Relaxed structures: PtAl4Ga

In PtAl4Ga, a fraction x of the Al atoms was replaced by In. Every composition used one cell of 12 atoms with 8 of these sites, and the atoms and the lattice relaxed.

PtAl4Ga (P4/mmm), relaxed in r2SCAN-L (VASP):
{"group": "P4/mmm", "cell": {"a": 4.184, "c": 6.024}, "sites": [["Al", "4i", 0, 0.5, 0.2378], ["Ga", "1d", 0.5, 0.5, 0.5], ["Pt", "1a", 0, 0, 0]]}

PtAl4Ga (P4/mmm), relaxed in HISS (our DFT code):
{"group": "P4/mmm", "cell": {"a": 4.174, "c": 6.042}, "sites": [["Al", "4i", 0, 0.5, 0.2354], ["Ga", "1d", 0.5, 0.5, 0.5], ["Pt", "1a", 0, 0, 0]]}

PtAl3InGa (I212121), relaxed in PBEsol (our DFT code):
{"group": "I2_12_12_1", "cell": {"a": 6.056, "b": 6.061, "c": 12.323}, "sites": [["Al", "4c", 0, 0.25, 0.1168], ["Al", "4c", 0, 0.25, 0.6096], ["Al", "4c", 0, 0.25, 0.8848], ["Ga", "4a", 0.2182, 0, 0.75], ["In", "4c", 0, 0.25, 0.3681], ["Pt", "4b", 0.25, 0.4859, 0]]}

PtAl2In2Ga (P-4m2), relaxed in r2SCAN (our DFT code):
{"group": "P-4m2", "cell": {"a": 4.38, "c": 6.377}, "sites": [["Al", "2g", 0, 0.5, 0.2171], ["Ga", "1c", 0.5, 0.5, 0.5], ["In", "2g", 0, 0.5, 0.745], ["Pt", "1a", 0, 0, 0]]}

PtAl2In2Ga (P-4m2), relaxed in PBEsol (our DFT code):
{"group": "P-4m2", "cell": {"a": 4.369, "c": 6.354}, "sites": [["Al", "2g", 0, 0.5, 0.2168], ["Ga", "1c", 0.5, 0.5, 0.5], ["In", "2g", 0, 0.5, 0.7441], ["Pt", "1a", 0, 0, 0]]}

PtAl2In2Ga (P-4m2), relaxed in r2SCAN+SOC (our DFT code):
{"group": "P-4m2", "cell": {"a": 4.381, "c": 6.354}, "sites": [["Al", "2g", 0, 0.5, 0.2164], ["Ga", "1c", 0.5, 0.5, 0.5], ["In", "2g", 0, 0.5, 0.7451], ["Pt", "1a", 0, 0, 0]]}

PtAl2In2Ga (P-4m2), relaxed in r2SCAN-L (VASP):
{"group": "P-4m2", "cell": {"a": 4.392, "c": 6.409}, "sites": [["Al", "2g", 0, 0.5, 0.2178], ["Ga", "1c", 0.5, 0.5, 0.5], ["In", "2g", 0, 0.5, 0.744], ["Pt", "1a", 0, 0, 0]]}

PtAl2In2Ga (P-4m2), relaxed in HISS (our DFT code):
{"group": "P-4m2", "cell": {"a": 4.365, "c": 6.345}, "sites": [["Al", "2g", 0, 0.5, 0.2163], ["Ga", "1c", 0.5, 0.5, 0.5], ["In", "2g", 0, 0.5, 0.7455], ["Pt", "1a", 0, 0, 0]]}

PtAl2In2Ga (P-4m2), relaxed in HSE06 (our DFT code):
{"group": "P-4m2", "cell": {"a": 4.379, "c": 6.406}, "sites": [["Al", "2g", 0, 0.5, 0.2153], ["Ga", "1c", 0.5, 0.5, 0.5], ["In", "2g", 0, 0.5, 0.7454], ["Pt", "1a", 0, 0, 0]]}

PtAlIn3Ga (I212121), relaxed in PBEsol (our DFT code):
{"group": "I2_12_12_1", "cell": {"a": 6.307, "b": 6.34, "c": 12.884}, "sites": [["Al", "4c", 0, 0.25, 0.3936], ["Ga", "4a", 0.2208, 0, 0.25], ["In", "4c", 0, 0.25, 0.1171], ["In", "4c", 0, 0.25, 0.63], ["In", "4c", 0, 0.25, 0.8779], ["Pt", "4b", 0.25, 0.4801, 0.5]]}

PtIn4Ga (P4/mmm), relaxed in r2SCAN (our DFT code):
{"group": "P4/mmm", "cell": {"a": 4.592, "c": 6.568}, "sites": [["Ga", "1d", 0.5, 0.5, 0.5], ["In", "4i", 0, 0.5, 0.2399], ["Pt", "1a", 0, 0, 0]]}

PtIn4Ga (P4/mmm), relaxed in PBEsol (our DFT code):
{"group": "P4/mmm", "cell": {"a": 4.58, "c": 6.514}, "sites": [["Ga", "1d", 0.5, 0.5, 0.5], ["In", "4i", 0, 0.5, 0.2403], ["Pt", "1a", 0, 0, 0]]}

PtIn4Ga (P4/mmm), relaxed in r2SCAN+SOC (our DFT code):
{"group": "P4/mmm", "cell": {"a": 4.585, "c": 6.563}, "sites": [["Ga", "1d", 0.5, 0.5, 0.5], ["In", "4i", 0, 0.5, 0.2397], ["Pt", "1a", 0, 0, 0]]}

PtIn4Ga (P4/mmm), relaxed in r2SCAN-L (VASP):
{"group": "P4/mmm", "cell": {"a": 4.631, "c": 6.595}, "sites": [["Ga", "1d", 0.5, 0.5, 0.5], ["In", "4i", 0, 0.5, 0.2409], ["Pt", "1a", 0, 0, 0]]}

PtIn4Ga (P4/mmm), relaxed in HISS (our DFT code):
{"group": "P4/mmm", "cell": {"a": 4.565, "c": 6.547}, "sites": [["Ga", "1d", 0.5, 0.5, 0.5], ["In", "4i", 0, 0.5, 0.2394], ["Pt", "1a", 0, 0, 0]]}
